Relaxed surfaces of TiW8 (I4/mmm)

Miller indices refer to the conventional cell with roughly a = 9.5 Å, c = 3.2 Å. A slab's termination, or an adsorbate's site, needn't be the most stable one. Unless it was free, the lattice is the bulk crystal's, which may come from another functional.

A (110) slab with CO added as an adsorbate (COTi4W32), relaxed in RPBE with the first 24 atoms held:
38
Lattice="6.3809 0 0 1.5952 6.7797 0 0 0 26.0454" pbc="T T F"
W 1.595 0 6.197
W 4.786 0 6.197
W 3.19 2.263 6.188
W 6.381 2.263 6.188
W 1.595 4.517 6.188
W 4.786 4.517 6.188
W 0 0 8.357
W 3.19 0 8.357
W 1.595 2.254 8.378
W 4.786 2.254 8.378
W 3.19 4.526 8.378
W 6.381 4.526 8.378
Ti 1.595 0 10.646
Ti 4.786 0 10.646
W 3.19 2.279 10.646
W 6.381 2.279 10.646
W 1.595 4.5 10.646
W 4.786 4.5 10.646
W 0 0 12.925
W 3.19 0 12.925
W 1.595 2.254 12.9
W 4.786 2.254 12.9
W 3.19 4.526 12.9
W 6.381 4.526 12.9
W 4.786 0.003 15.129
W 6.382 2.236 15.164
W 3.189 2.259 15.191
W 1.59 4.518 15.178
W 4.791 4.526 15.168
W 3.191 6.769 15.157
W 4.802 2.315 17.343
W 6.38 4.405 17.3
Ti 3.243 0.02 17.425
Ti 6.326 0.013 17.433
W 1.581 2.268 17.384
W 3.182 4.463 17.441
C 3.196 6.002 18.653
O 1.593 0.534 18.883

A (110) slab with CO added as an adsorbate (COTi4W32), relaxed in RPBE with the first 24 atoms held:
38
Lattice="6.3809 0 0 1.5952 6.7797 0 0 0 26.0454" pbc="T T F"
W 1.595 0 6.197
W 4.786 0 6.197
W 3.19 2.263 6.188
W 6.381 2.263 6.188
W 1.595 4.517 6.188
W 4.786 4.517 6.188
W 0 0 8.357
W 3.19 0 8.357
W 1.595 2.254 8.378
W 4.786 2.254 8.378
W 3.19 4.526 8.378
W 6.381 4.526 8.378
Ti 1.595 0 10.646
Ti 4.786 0 10.646
W 3.19 2.279 10.646
W 6.381 2.279 10.646
W 1.595 4.5 10.646
W 4.786 4.5 10.646
W 0 0 12.925
W 3.19 0 12.925
W 1.595 2.254 12.9
W 4.786 2.254 12.9
W 3.19 4.526 12.9
W 6.381 4.526 12.9
W 4.77 4.537 15.136
W 1.6 0.012 15.173
W 3.196 2.254 15.167
W 6.377 2.255 15.178
W 1.594 4.539 15.151
W 6.383 6.774 15.17
W 1.606 2.341 17.338
W 4.794 2.329 17.335
W 3.215 4.463 17.345
Ti 3.201 0.052 17.445
W 6.408 4.504 17.381
Ti 0.044 0.054 17.494
C 1.43 4.937 18.703
O 2.496 5.575 19.156
